Relaxed structures from a DFT study of an N vacancy near the interface of pseudomorphic Al0.25Ga0.75N on GaN(0001)

They can include metastable forms and reference structures, such as a clean host or a free molecule. Learned potentials proposed many of the starting structures, and made any amorphous part.

A periodic cell (Al20Ga140N159, charge -1), relaxed in r2SCAN:
319
Lattice="12.7344 0 0 0 11.0283 0 0 0 25.7721" pbc="T T T"
N 0.015 1.843 0.717
N 3.204 1.785 0.673
N 6.383 1.862 0.723
N 9.559 1.907 0.679
N 4.737 4.527 0.685
N 1.585 4.575 0.708
N 11.148 4.609 0.719
N 3.136 7.348 0.685
N 0.012 7.353 0.668
N 9.631 7.394 0.71
N 1.63 10.098 0.717
N 11.185 10.142 0.718
N 8.046 10.19 0.713
N 7.923 4.739 0.754
N 4.892 10.017 0.754
Ga 4.88 6.473 1.069
Ga 1.609 0.905 1.341
Ga 4.819 0.872 1.34
Ga 7.985 0.966 1.348
Ga 11.139 0.954 1.34
Ga 3.179 3.636 1.334
Ga 6.363 3.721 1.343
Ga 9.519 3.753 1.346
Ga 1.593 6.422 1.334
Ga 11.168 6.447 1.345
Ga 0.03 9.184 1.336
Ga 3.238 9.164 1.342
Ga 12.729 3.676 1.351
Ga 7.902 6.729 1.393
Ga 6.602 9.03 1.401
Ga 9.595 9.222 1.35
N 4.825 6.459 3.183
N 1.605 0.924 3.3
N 4.788 0.928 3.297
N 7.978 0.942 3.308
N 11.152 0.935 3.299
N 0.007 3.683 3.306
N 3.191 3.678 3.292
N 6.379 3.687 3.3
N 9.561 3.693 3.303
N 1.608 6.435 3.292
N 11.165 6.447 3.306
N 0.019 9.195 3.296
N 3.204 9.197 3.299
N 9.575 9.208 3.312
N 7.987 6.447 3.356
N 6.392 9.221 3.366
Ga 0.014 1.845 3.93
Ga 3.2 1.845 3.927
Ga 6.377 1.853 3.927
Ga 9.564 1.859 3.935
Ga 1.605 4.601 3.925
Ga 4.789 4.637 3.875
Ga 7.968 4.613 3.929
Ga 11.151 4.609 3.934
Ga 3.232 7.344 3.876
Ga 0.024 7.359 3.933
Ga 6.379 7.365 3.933
Ga 9.574 7.369 3.946
Ga 1.614 10.109 3.925
Ga 4.794 10.119 3.93
Ga 7.984 10.132 3.95
Ga 11.165 10.123 3.931
N 0.012 1.845 5.891
N 3.195 1.846 5.888
N 6.375 1.847 5.891
N 9.564 1.85 5.895
N 1.601 4.601 5.886
N 4.783 4.611 5.859
N 7.968 4.6 5.897
N 11.153 4.604 5.894
N 0.015 7.36 5.892
N 3.202 7.354 5.859
N 6.374 7.359 5.901
N 9.57 7.366 5.906
N 1.605 10.115 5.887
N 4.782 10.12 5.897
N 7.979 10.124 5.909
N 11.159 10.12 5.893
Ga 1.605 0.924 6.517
Ga 4.785 0.926 6.521
Ga 7.969 0.934 6.526
Ga 11.154 0.928 6.523
Ga 0.011 3.684 6.521
Ga 3.199 3.688 6.505
Ga 6.369 3.689 6.51
Ga 9.559 3.687 6.524
Ga 1.612 6.441 6.507
Ga 4.784 6.439 6.515
Ga 7.969 6.442 6.516
Ga 11.158 6.442 6.526
Ga 0.014 9.198 6.521
Ga 3.197 9.188 6.51
Ga 6.378 9.2 6.515
Ga 9.568 9.202 6.531
N 1.598 0.923 8.478
N 4.781 0.925 8.481
N 7.965 0.928 8.485
N 11.149 0.924 8.482
N 0.007 3.681 8.482
N 3.191 3.682 8.47
N 6.37 3.683 8.477
N 9.557 3.682 8.484
N 1.601 6.438 8.471
N 4.78 6.437 8.477
N 7.967 6.439 8.48
N 11.152 6.438 8.484
N 0.007 9.196 8.48
N 3.189 9.191 8.476
N 6.374 9.197 8.479
N 9.56 9.197 8.491
Ga 0.007 1.841 9.112
Ga 3.19 1.845 9.106
Ga 6.371 1.845 9.111
Ga 9.557 1.844 9.113
Ga 1.601 4.601 9.106
Ga 4.779 4.601 9.11
Ga 7.963 4.601 9.109
Ga 11.148 4.6 9.114
Ga 0.01 7.356 9.108
Ga 3.19 7.354 9.111
Ga 6.373 7.357 9.105
Ga 9.557 7.355 9.113
Ga 1.599 10.113 9.11
Ga 4.782 10.113 9.107
Ga 7.963 10.116 9.113
Ga 11.152 10.116 9.117
N 0.002 1.837 11.072
N 3.185 1.841 11.064
N 6.369 1.838 11.071
N 9.553 1.84 11.069
N 1.596 4.598 11.068
N 4.774 4.598 11.07
N 7.962 4.598 11.071
N 11.142 4.598 11.073
N 0.003 7.354 11.066
N 3.185 7.351 11.07
N 6.368 7.354 11.064
N 9.553 7.351 11.073
N 1.592 10.112 11.07
N 4.779 10.112 11.069
N 7.958 10.113 11.073
N 11.148 10.113 11.075
Ga 1.595 0.921 11.706
Ga 4.774 0.921 11.705
Ga 7.961 0.922 11.708
Ga 11.142 0.922 11.71
Ga 0.002 3.678 11.695
Ga 3.184 3.676 11.706
Ga 6.368 3.678 11.696
Ga 9.551 3.676 11.708
Ga 1.592 6.435 11.707
Ga 4.778 6.435 11.706
Ga 7.958 6.435 11.706
Ga 11.145 6.436 11.707
Ga 0.002 9.19 11.708
Ga 3.185 9.191 11.695
Ga 6.368 9.19 11.706
Ga 9.552 9.192 11.697
N 6.363 3.674 13.645
N 12.73 3.674 13.644
N 3.18 9.188 13.644
N 9.547 9.189 13.646
N 1.619 0.935 13.668
N 4.741 0.935 13.666
N 7.987 0.935 13.67
N 11.107 0.935 13.671
N 3.179 3.638 13.668
N 9.547 3.638 13.67
N 1.556 6.449 13.668
N 4.803 6.449 13.668
N 7.924 6.449 13.668
N 11.169 6.449 13.669
N 6.364 9.152 13.668
N 12.73 9.153 13.669
Al 3.18 1.835 14.271
Ga 6.363 1.835 14.285
Al 9.546 1.836 14.275
Ga 12.73 1.836 14.286
Ga 1.587 4.592 14.284
Ga 4.771 4.592 14.284
Ga 7.955 4.593 14.285
Ga 11.138 4.593 14.286
Ga 3.179 7.351 14.284
Al 6.363 7.35 14.272
Ga 9.546 7.351 14.286
Al 12.729 7.35 14.272
Ga 1.588 10.107 14.284
Ga 4.772 10.107 14.284
Ga 7.955 10.107 14.287
Ga 11.137 10.107 14.288
N 3.176 1.83 16.164
N 9.542 1.833 16.169
N 6.36 1.867 16.241
N 12.725 1.868 16.242
N 1.55 4.57 16.238
N 4.798 4.57 16.24
N 7.92 4.572 16.24
N 11.163 4.573 16.242
N 6.359 7.347 16.165
N 12.723 7.348 16.165
N 3.174 7.383 16.239
N 9.541 7.384 16.242
N 1.613 10.087 16.239
N 4.737 10.086 16.238
N 7.982 10.086 16.243
N 11.101 10.086 16.244
Ga 1.589 0.917 16.849
Ga 4.762 0.915 16.849
Ga 3.173 3.66 16.843
Al 6.361 3.669 16.842
Al 12.723 3.67 16.844
Ga 1.573 6.43 16.843
Ga 4.772 6.431 16.845
Ga 7.943 6.431 16.849
Al 3.175 9.187 16.84
Ga 6.359 9.178 16.849
Al 9.54 9.185 16.849
Ga 12.725 9.178 16.849
Ga 7.957 0.916 16.854
Ga 11.127 0.918 16.852
Ga 9.54 3.664 16.852
Ga 11.137 6.432 16.851
N 6.36 3.664 18.729
N 12.717 3.667 18.732
N 3.173 9.188 18.728
N 9.536 9.182 18.741
N 1.611 0.929 18.802
N 4.732 0.927 18.804
N 7.98 0.927 18.809
N 11.095 0.932 18.806
N 3.166 3.623 18.795
N 9.535 3.631 18.806
N 1.538 6.442 18.794
N 4.792 6.442 18.799
N 7.911 6.444 18.801
N 11.156 6.445 18.805
N 6.355 9.143 18.802
N 12.721 9.145 18.802
Al 3.172 1.824 19.411
Ga 6.355 1.835 19.418
Al 9.537 1.832 19.418
Ga 12.722 1.837 19.415
Ga 1.571 4.581 19.407
Ga 4.767 4.572 19.397
Ga 7.938 4.588 19.419
Ga 11.132 4.584 19.416
Al 6.352 7.343 19.408
Al 12.716 7.345 19.409
Ga 3.161 7.355 19.395
Ga 9.531 7.35 19.423
Ga 1.585 10.097 19.413
Ga 4.761 10.094 19.42
Ga 7.948 10.095 19.425
Ga 11.123 10.099 19.417
N 3.174 1.814 21.296
N 9.534 1.835 21.304
N 4.79 4.542 21.34
N 6.341 7.337 21.29
N 12.709 7.345 21.292
N 3.147 7.388 21.339
N 6.354 1.863 21.371
N 12.721 1.866 21.368
N 1.541 4.562 21.358
N 7.907 4.577 21.374
N 11.155 4.567 21.369
N 9.521 7.38 21.379
N 1.611 10.08 21.366
N 4.738 10.071 21.375
N 7.969 10.075 21.382
N 11.094 10.084 21.37
Ga 4.737 6.409 21.918
Ga 1.585 0.91 21.98
Ga 4.76 0.902 21.991
Ga 7.951 0.912 21.986
Ga 11.119 0.918 21.983
Ga 3.165 3.647 21.968
Al 6.352 3.665 21.979
Ga 9.527 3.668 21.991
Al 12.716 3.667 21.977
Ga 1.561 6.425 21.966
Ga 7.914 6.436 22.006
Ga 11.126 6.429 21.98
Ga 6.351 9.149 22.01
Al 3.172 9.179 21.976
Al 9.535 9.182 21.986
Ga 12.72 9.173 21.979
N 4.711 6.391 23.83
N 1.614 0.922 23.93
N 4.742 0.907 23.946
N 7.985 0.931 23.933
N 11.092 0.943 23.936
N 3.152 3.595 23.916
N 9.52 3.65 23.944
N 6.358 3.668 23.866
N 12.712 3.667 23.865
N 1.517 6.434 23.912
N 11.15 6.45 23.926
N 12.726 9.143 23.93
N 3.182 9.181 23.864
N 9.546 9.19 23.869
N 7.865 6.471 23.972
N 6.359 9.085 23.979
Ga 6.363 1.838 24.547
Ga 12.727 1.836 24.539
Ga 1.572 4.576 24.531
Ga 4.745 4.555 24.519
Ga 11.129 4.594 24.542
Ga 3.141 7.339 24.517
Al 12.712 7.344 24.546
Ga 1.596 10.091 24.541
Ga 11.133 10.108 24.543
Al 3.179 1.805 24.551
Al 9.535 1.85 24.556
Ga 7.923 4.619 24.58
Al 6.216 7.255 24.593
Ga 9.526 7.361 24.552
Ga 4.786 10.067 24.579
Ga 7.957 10.095 24.556

A periodic cell (Al20Ga140N159, charge -1), relaxed in r2SCAN:
319
Lattice="12.7344 0 0 0 11.0283 0 0 0 25.7721" pbc="T T T"
N -0.001 1.824 0.72
N 3.161 1.823 0.668
N 6.366 1.814 0.706
N 9.572 1.83 0.668
N 4.751 4.498 0.709
N 7.975 4.505 0.708
N 1.585 4.587 0.722
N 11.147 4.589 0.722
N -0.001 7.328 0.685
N 1.598 10.072 0.719
N 4.74 10.149 0.685
N 11.137 10.074 0.718
N 8 10.158 0.684
N 3.304 7.301 0.755
N 9.429 7.303 0.754
Ga 6.374 9.073 1.063
Ga 1.597 0.891 1.337
Ga 4.764 0.918 1.334
Ga 7.97 0.924 1.335
Ga 11.134 0.894 1.336
Ga 3.165 3.644 1.346
Ga 6.364 3.638 1.347
Ga 9.564 3.651 1.345
Ga 1.637 6.427 1.345
Ga 11.096 6.429 1.345
Ga -0.001 9.161 1.343
Ga 3.22 9.157 1.343
Ga 9.514 9.159 1.342
Ga 12.732 3.668 1.355
Ga 5.034 6.32 1.403
Ga 7.686 6.33 1.397
N 6.366 9.131 3.182
N 1.59 0.898 3.296
N 4.773 0.9 3.294
N 7.958 0.901 3.295
N 11.14 0.899 3.296
N 3.176 3.647 3.307
N 6.364 3.65 3.31
N 9.552 3.65 3.306
N 12.732 3.659 3.309
N 1.587 6.416 3.302
N 11.142 6.417 3.301
N 3.181 9.168 3.3
N 9.55 9.169 3.299
N 12.733 9.17 3.301
N 4.759 6.398 3.367
N 7.966 6.401 3.36
Ga 3.183 1.81 3.934
Ga 6.365 1.813 3.929
Ga 9.548 1.812 3.934
Ga 12.732 1.818 3.928
Ga 1.592 4.579 3.934
Ga 4.771 4.563 3.95
Ga 7.958 4.566 3.946
Ga 11.137 4.579 3.933
Ga 3.182 7.331 3.932
Ga 6.363 7.334 3.931
Ga 9.546 7.332 3.928
Ga 12.732 7.332 3.928
Ga 1.595 10.088 3.925
Ga 4.803 10.067 3.875
Ga 7.929 10.068 3.875
Ga 11.136 10.088 3.925
N 3.181 1.818 5.893
N 6.365 1.818 5.89
N 9.55 1.819 5.893
N 12.732 1.823 5.889
N 1.59 4.58 5.895
N 4.773 4.569 5.909
N 7.957 4.571 5.906
N 11.14 4.58 5.894
N 3.176 7.339 5.899
N 6.365 7.341 5.9
N 9.553 7.339 5.896
N 12.732 7.336 5.89
N 1.59 10.094 5.888
N 4.781 10.088 5.859
N 7.95 10.088 5.859
N 11.141 10.094 5.887
Ga 1.589 0.902 6.52
Ga 4.775 0.893 6.508
Ga 7.956 0.893 6.508
Ga 11.142 0.902 6.519
Ga 3.18 3.656 6.527
Ga 6.365 3.653 6.531
Ga 9.55 3.657 6.526
Ga 12.732 3.662 6.522
Ga 1.589 6.42 6.524
Ga 4.772 6.418 6.515
Ga 7.957 6.418 6.514
Ga 11.14 6.42 6.522
Ga 3.188 9.178 6.51
Ga 6.365 9.177 6.515
Ga 9.542 9.178 6.509
Ga 12.732 9.175 6.517
N 1.589 0.908 8.479
N 4.773 0.906 8.473
N 7.957 0.906 8.473
N 11.142 0.908 8.479
N 3.179 3.664 8.485
N 6.365 3.663 8.491
N 9.551 3.664 8.484
N 12.732 3.666 8.484
N 1.589 6.422 8.483
N 4.773 6.422 8.479
N 7.958 6.422 8.479
N 11.141 6.423 8.482
N 3.184 9.182 8.477
N 6.365 9.182 8.477
N 9.547 9.182 8.476
N 12.732 9.18 8.478
Ga 3.183 1.825 9.109
Ga 6.365 1.822 9.11
Ga 9.548 1.826 9.108
Ga 12.733 1.827 9.113
Ga 1.59 4.586 9.115
Ga 4.772 4.586 9.112
Ga 7.959 4.586 9.112
Ga 11.14 4.586 9.114
Ga 3.183 7.343 9.108
Ga 6.365 7.343 9.105
Ga 9.548 7.343 9.108
Ga 12.732 7.343 9.111
Ga 1.59 10.099 9.109
Ga 4.775 10.1 9.111
Ga 7.956 10.1 9.111
Ga 11.141 10.099 9.109
N 3.183 1.833 11.066
N 6.366 1.829 11.07
N 9.549 1.833 11.066
N 12.733 1.831 11.072
N 1.592 4.592 11.074
N 4.771 4.592 11.072
N 7.96 4.593 11.072
N 11.139 4.592 11.073
N 3.182 7.346 11.07
N 6.366 7.349 11.064
N 9.55 7.346 11.07
N 12.733 7.349 11.067
N 1.588 10.106 11.07
N 4.776 10.106 11.071
N 7.955 10.107 11.071
N 11.143 10.106 11.069
Ga 1.592 0.916 11.707
Ga 4.772 0.916 11.708
Ga 7.959 0.916 11.707
Ga 11.139 0.916 11.707
Ga 3.182 3.671 11.707
Ga 6.366 3.672 11.694
Ga 9.549 3.671 11.707
Ga 12.733 3.673 11.699
Ga 1.589 6.431 11.708
Ga 4.775 6.431 11.706
Ga 7.956 6.431 11.706
Ga 11.142 6.431 11.708
Ga 3.182 9.187 11.695
Ga 6.366 9.184 11.706
Ga 9.55 9.187 11.695
Ga 12.733 9.185 11.707
N 6.366 3.679 13.643
N 12.733 3.679 13.647
N 3.182 9.192 13.644
N 9.55 9.192 13.644
N 1.621 0.939 13.668
N 4.742 0.94 13.669
N 7.989 0.94 13.669
N 11.111 0.939 13.668
N 3.182 3.643 13.669
N 9.55 3.643 13.669
N 1.559 6.453 13.669
N 4.805 6.454 13.668
N 7.927 6.454 13.668
N 11.173 6.453 13.669
N 6.366 9.157 13.668
N 12.733 9.156 13.668
Ga -0.001 1.841 14.286
Al 3.181 1.842 14.272
Ga 6.366 1.843 14.284
Al 9.551 1.842 14.272
Ga 1.59 4.598 14.287
Ga 4.774 4.598 14.284
Ga 7.957 4.598 14.284
Ga 11.142 4.598 14.287
Al -0.001 7.355 14.274
Ga 3.182 7.355 14.285
Al 6.366 7.355 14.271
Ga 9.55 7.355 14.285
Ga 1.59 10.112 14.285
Ga 4.773 10.112 14.284
Ga 7.959 10.112 14.284
Ga 11.142 10.112 14.285
N 3.18 1.849 16.165
N 9.552 1.849 16.165
N -0.001 1.883 16.242
N 6.366 1.886 16.238
N 1.56 4.586 16.244
N 4.805 4.586 16.24
N 7.927 4.586 16.24
N 11.173 4.586 16.243
N -0.001 7.36 16.168
N 3.182 7.395 16.24
N 6.366 7.36 16.164
N 9.551 7.395 16.239
N 1.621 10.1 16.24
N 4.742 10.1 16.239
N 7.991 10.1 16.239
N 11.112 10.099 16.24
Ga 1.597 0.931 16.849
Ga 4.768 0.934 16.842
Ga 7.965 0.935 16.842
Ga 11.136 0.931 16.849
Al -0.001 3.685 16.847
Al 6.366 3.688 16.845
Ga 4.78 6.446 16.848
Ga 7.953 6.446 16.848
Al 3.18 9.197 16.841
Ga 6.366 9.192 16.845
Al 9.552 9.197 16.841
Ga 3.183 3.68 16.851
Ga 9.55 3.68 16.851
Ga 1.585 6.446 16.853
Ga 11.148 6.446 16.853
Ga -0.001 9.19 16.851
N -0.001 3.69 18.737
N 6.366 3.696 18.735
N 3.177 9.198 18.728
N 9.555 9.199 18.728
N 1.624 0.951 18.802
N 4.74 0.959 18.793
N 7.993 0.959 18.793
N 11.109 0.95 18.802
N 3.183 3.656 18.806
N 9.55 3.656 18.805
N 1.558 6.466 18.808
N 4.808 6.468 18.801
N 7.925 6.468 18.801
N 11.175 6.467 18.808
N -0.001 9.162 18.805
N 6.366 9.17 18.798
Ga -0.001 1.858 19.416
Al 3.181 1.856 19.409
Ga 6.367 1.862 19.406
Al 9.552 1.856 19.408
Ga 1.584 4.607 19.42
Ga 4.781 4.612 19.422
Ga 7.952 4.612 19.421
Ga 11.149 4.607 19.42
Al 0 7.364 19.42
Ga 3.186 7.371 19.421
Al 6.367 7.368 19.407
Ga 9.548 7.371 19.42
Ga 1.596 10.118 19.415
Ga 4.76 10.126 19.395
Ga 7.973 10.126 19.395
Ga 11.137 10.118 19.414
N 3.178 1.862 21.292
N 9.556 1.862 21.292
N 0 7.364 21.308
N 6.367 7.38 21.289
N 4.722 10.12 21.337
N 8.011 10.121 21.337
N 0 1.892 21.369
N 6.367 1.899 21.356
N 1.556 4.596 21.373
N 4.809 4.606 21.378
N 7.924 4.606 21.377
N 11.177 4.596 21.373
N 3.191 7.402 21.377
N 9.544 7.403 21.375
N 1.622 10.104 21.368
N 11.112 10.104 21.367
Ga 6.367 9.235 21.916
Ga 1.599 0.937 21.979
Ga 4.765 0.948 21.966
Ga 7.968 0.948 21.966
Ga 11.134 0.937 21.978
Al -0.001 3.692 21.984
Ga 3.183 3.69 21.981
Al 6.366 3.697 21.98
Ga 9.55 3.69 21.981
Ga 1.591 6.455 21.996
Ga 4.8 6.469 22.009
Ga 7.935 6.469 22.006
Ga 11.143 6.456 21.995
Ga 0 9.195 21.985
Al 3.183 9.204 21.977
Al 9.55 9.204 21.977
N 6.367 9.268 23.826
N 1.626 0.946 23.93
N 11.107 0.947 23.93
N 4.731 0.979 23.911
N 8.002 0.98 23.91
N -0.001 3.687 23.873
N 3.183 3.659 23.928
N 6.366 3.694 23.862
N 9.55 3.66 23.927
N 0 9.155 23.935
N 3.184 9.195 23.864
N 9.55 9.196 23.863
N 1.571 6.47 23.951
N 4.856 6.499 23.977
N 7.882 6.497 23.973
N 11.164 6.471 23.951
Ga -0.001 1.848 24.542
Al 3.179 1.858 24.547
Ga 6.367 1.86 24.531
Al 9.554 1.86 24.546
Ga 1.589 4.604 24.547
Ga 7.945 4.612 24.55
Ga 11.143 4.605 24.546
Ga 1.599 10.107 24.542
Ga 4.76 10.149 24.517
Ga 11.134 10.108 24.542
Ga 7.975 10.151 24.517
Ga 4.788 4.612 24.552
Al 0 7.357 24.561
Ga 3.217 7.366 24.581
Ga 9.518 7.367 24.581
Al 6.372 7.534 24.59

A periodic cell (Al20Ga140N159, net moment 1 μB), relaxed in r2SCAN:
319
Lattice="12.7344 0 0 0 11.0283 0 0 0 25.7721" pbc="T T T"
N -0.001 1.83 0.715
N 3.174 1.827 0.666
N 6.366 1.823 0.707
N 9.559 1.834 0.666
N 4.767 4.542 0.707
N 1.588 4.588 0.716
N 7.96 4.551 0.707
N 11.143 4.59 0.715
N -0.001 7.338 0.676
N 3.264 7.323 0.733
N 9.469 7.325 0.732
N 1.597 10.086 0.714
N 4.759 10.121 0.697
N 7.98 10.13 0.697
N 11.137 10.088 0.714
Ga 6.373 9.135 1.222
Ga 1.596 0.904 1.338
Ga 4.768 0.92 1.338
Ga 7.967 0.925 1.339
Ga 11.136 0.907 1.337
Ga 3.171 3.654 1.343
Ga 6.365 3.651 1.35
Ga 9.558 3.66 1.343
Ga 1.614 6.427 1.342
Ga 11.118 6.429 1.342
Ga -0.001 9.171 1.341
Ga 3.2 9.171 1.349
Ga 9.535 9.174 1.348
Ga 12.732 3.67 1.353
Ga 4.918 6.376 1.364
Ga 7.809 6.387 1.359
N 6.366 9.161 3.232
N 1.591 0.91 3.293
N 4.773 0.91 3.292
N 7.959 0.912 3.293
N 11.139 0.911 3.293
N 3.18 3.662 3.298
N 6.365 3.663 3.303
N 9.549 3.665 3.298
N 12.732 3.669 3.303
N 1.59 6.426 3.295
N 4.774 6.42 3.32
N 7.953 6.423 3.316
N 11.14 6.427 3.294
N 3.182 9.18 3.299
N 9.55 9.181 3.298
N 12.733 9.18 3.296
Ga 3.182 1.825 3.936
Ga 6.366 1.825 3.933
Ga 9.549 1.827 3.936
Ga 12.733 1.828 3.931
Ga 1.591 4.587 3.934
Ga 4.773 4.579 3.94
Ga 7.956 4.581 3.938
Ga 11.139 4.588 3.934
Ga 3.182 7.343 3.931
Ga 6.364 7.347 3.943
Ga 9.547 7.344 3.928
Ga 12.732 7.343 3.932
Ga 1.591 10.1 3.93
Ga 4.785 10.091 3.907
Ga 7.947 10.092 3.907
Ga 11.14 10.101 3.93
N 3.182 1.83 5.89
N 6.366 1.83 5.888
N 9.549 1.831 5.889
N 12.733 1.831 5.887
N 1.591 4.589 5.889
N 4.774 4.586 5.894
N 7.957 4.587 5.892
N 11.14 4.589 5.889
N 3.181 7.346 5.888
N 6.365 7.349 5.895
N 9.549 7.346 5.887
N 12.732 7.345 5.887
N 1.591 10.103 5.886
N 4.779 10.1 5.871
N 7.953 10.1 5.871
N 11.141 10.103 5.886
Ga 1.589 0.912 6.524
Ga 4.775 0.908 6.518
Ga 7.957 0.908 6.518
Ga 11.142 0.912 6.524
Ga 3.181 3.668 6.526
Ga 6.365 3.667 6.528
Ga 9.549 3.669 6.526
Ga 12.732 3.67 6.524
Ga 1.59 6.428 6.524
Ga 4.772 6.427 6.523
Ga 7.958 6.427 6.523
Ga 11.14 6.428 6.524
Ga 3.185 9.185 6.518
Ga 6.365 9.187 6.524
Ga 9.546 9.185 6.518
Ga 12.733 9.184 6.522
N 1.589 0.915 8.479
N 4.774 0.913 8.475
N 7.957 0.913 8.475
N 11.141 0.915 8.478
N 3.181 3.672 8.481
N 6.365 3.671 8.484
N 9.549 3.672 8.48
N 12.732 3.672 8.482
N 1.59 6.429 8.479
N 4.773 6.429 8.479
N 7.957 6.429 8.479
N 11.14 6.429 8.479
N 3.183 9.187 8.478
N 6.365 9.188 8.479
N 9.548 9.187 8.477
N 12.733 9.186 8.477
Ga 3.183 1.833 9.113
Ga 6.366 1.831 9.114
Ga 9.549 1.833 9.113
Ga 12.733 1.833 9.116
Ga 1.591 4.592 9.117
Ga 4.772 4.592 9.116
Ga 7.959 4.592 9.117
Ga 11.14 4.592 9.116
Ga 3.182 7.348 9.114
Ga 6.365 7.349 9.113
Ga 9.549 7.348 9.114
Ga 12.733 7.349 9.114
Ga 1.59 10.106 9.114
Ga 4.775 10.106 9.116
Ga 7.957 10.106 9.116
Ga 11.142 10.106 9.114
N 3.183 1.836 11.067
N 6.366 1.833 11.072
N 9.549 1.836 11.066
N 12.733 1.834 11.072
N 1.593 4.595 11.073
N 4.772 4.595 11.073
N 7.96 4.595 11.073
N 11.139 4.595 11.073
N 3.182 7.349 11.072
N 9.55 7.349 11.071
N 6.366 7.351 11.067
N 12.733 7.351 11.067
N 1.588 10.109 11.071
N 4.776 10.109 11.072
N 7.956 10.109 11.072
N 11.143 10.109 11.071
Ga 1.592 0.918 11.71
Ga 4.772 0.919 11.711
Ga 7.959 0.919 11.71
Ga 11.139 0.918 11.71
Ga 3.182 3.673 11.71
Ga 6.366 3.675 11.699
Ga 9.55 3.673 11.71
Ga 12.733 3.675 11.7
Ga 1.589 6.433 11.71
Ga 4.776 6.433 11.71
Ga 7.956 6.433 11.71
Ga 11.143 6.433 11.71
Ga 3.182 9.189 11.699
Ga 6.366 9.187 11.71
Ga 9.55 9.189 11.699
Ga 12.733 9.187 11.71
N 6.366 3.678 13.647
N 12.733 3.677 13.648
N 3.182 9.191 13.647
N 9.55 9.191 13.647
N 1.622 0.938 13.67
N 4.743 0.938 13.671
N 7.989 0.938 13.671
N 11.111 0.938 13.67
N 3.182 3.642 13.671
N 9.55 3.642 13.671
N 1.559 6.452 13.671
N 4.805 6.452 13.671
N 7.927 6.452 13.671
N 11.173 6.452 13.671
N -0.001 9.155 13.67
N 6.366 9.156 13.671
Ga -0.001 1.84 14.287
Al 3.182 1.84 14.274
Ga 6.366 1.84 14.286
Al 9.55 1.84 14.274
Ga 1.59 4.596 14.287
Ga 4.774 4.596 14.287
Ga 7.958 4.596 14.287
Ga 11.142 4.597 14.287
Al -0.001 7.353 14.275
Ga 3.182 7.353 14.287
Al 6.366 7.354 14.274
Ga 9.55 7.354 14.287
Ga 1.591 10.11 14.287
Ga 4.774 10.11 14.287
Ga 7.958 10.11 14.286
Ga 11.142 10.11 14.286
N 3.182 1.842 16.168
N 9.551 1.842 16.168
N -0.001 1.877 16.244
N 6.366 1.879 16.243
N 1.56 4.581 16.245
N 4.805 4.581 16.244
N 7.927 4.581 16.244
N 11.173 4.581 16.245
N -0.001 7.355 16.169
N 3.183 7.391 16.244
N 6.366 7.355 16.169
N 9.55 7.391 16.244
N 1.621 10.094 16.243
N 4.743 10.095 16.244
N 7.99 10.095 16.244
N 11.111 10.094 16.243
Ga 1.597 0.926 16.847
Ga 4.768 0.927 16.845
Ga 7.965 0.928 16.845
Ga 11.136 0.926 16.847
Al -0.001 3.68 16.845
Ga 3.182 3.674 16.849
Al 6.366 3.681 16.845
Ga 9.55 3.674 16.849
Ga 1.585 6.44 16.85
Ga 4.78 6.44 16.848
Ga 7.952 6.44 16.848
Ga 11.148 6.44 16.85
Ga -0.001 9.186 16.849
Al 3.181 9.193 16.843
Ga 6.366 9.187 16.847
Al 9.551 9.193 16.843
N -0.001 3.681 18.737
N 6.366 3.685 18.738
N 3.18 9.193 18.735
N 9.552 9.193 18.734
N 1.624 0.943 18.805
N 4.74 0.946 18.801
N 7.992 0.947 18.801
N 11.109 0.943 18.804
N 3.183 3.645 18.807
N 9.55 3.646 18.807
N 1.558 6.458 18.808
N 4.808 6.459 18.806
N 7.925 6.458 18.806
N 11.175 6.458 18.808
N -0.001 9.155 18.806
N 6.366 9.159 18.805
Ga -0.001 1.849 19.411
Al 3.181 1.845 19.407
Al 9.552 1.845 19.407
Ga 6.366 1.851 19.405
Ga 1.584 4.598 19.413
Ga 4.78 4.6 19.413
Ga 7.953 4.599 19.413
Ga 11.148 4.598 19.413
Al -0.001 7.356 19.413
Ga 3.183 7.363 19.413
Al 6.366 7.359 19.407
Ga 9.55 7.363 19.413
Ga 1.596 10.111 19.41
Ga 4.764 10.114 19.401
Ga 7.968 10.114 19.401
Ga 11.137 10.111 19.41
N 3.18 1.847 21.295
N 9.553 1.848 21.295
N 0 7.356 21.304
N 6.367 7.364 21.3
N -0.001 1.881 21.368
N 6.366 1.885 21.362
N 1.557 4.584 21.371
N 4.807 4.589 21.375
N 7.925 4.589 21.374
N 11.176 4.584 21.371
N 3.187 7.393 21.375
N 9.547 7.394 21.374
N 1.623 10.094 21.368
N 4.733 10.102 21.356
N 8 10.103 21.356
N 11.11 10.094 21.368
Ga 6.367 9.21 21.938
Ga 1.597 0.927 21.973
Ga 4.766 0.934 21.966
Ga 7.967 0.935 21.966
Ga 11.135 0.928 21.973
Al -0.001 3.681 21.976
Ga 3.181 3.676 21.974
Al 6.366 3.683 21.973
Ga 9.552 3.676 21.973
Ga 1.586 6.443 21.982
Ga 4.787 6.448 21.98
Ga 7.947 6.448 21.979
Ga 11.147 6.443 21.982
Ga -0.001 9.187 21.976
Al 3.182 9.195 21.974
Al 9.551 9.196 21.973
N 1.626 0.94 23.929
N 11.107 0.941 23.929
N 4.736 0.955 23.919
N 7.997 0.956 23.919
N 3.183 3.645 23.927
N 9.549 3.646 23.927
N 6.366 3.68 23.862
N 12.733 3.679 23.869
N 1.565 6.459 23.941
N 11.168 6.46 23.941
N -0.001 9.15 23.931
N 3.183 9.189 23.865
N 6.367 9.203 23.888
N 9.55 9.19 23.865
N 4.834 6.473 23.96
N 7.902 6.472 23.958
Ga -0.001 1.843 24.535
Al 3.18 1.845 24.542
Ga 6.366 1.846 24.529
Al 9.553 1.846 24.541
Ga 1.588 4.595 24.538
Ga 4.783 4.591 24.539
Ga 7.949 4.592 24.538
Ga 11.145 4.596 24.537
Al -0.001 7.353 24.55
Al 6.369 7.432 24.504
Ga 1.595 10.106 24.535
Ga 4.76 10.128 24.524
Ga 7.974 10.13 24.524
Ga 11.138 10.107 24.535
Ga 3.195 7.361 24.555
Ga 9.539 7.362 24.554
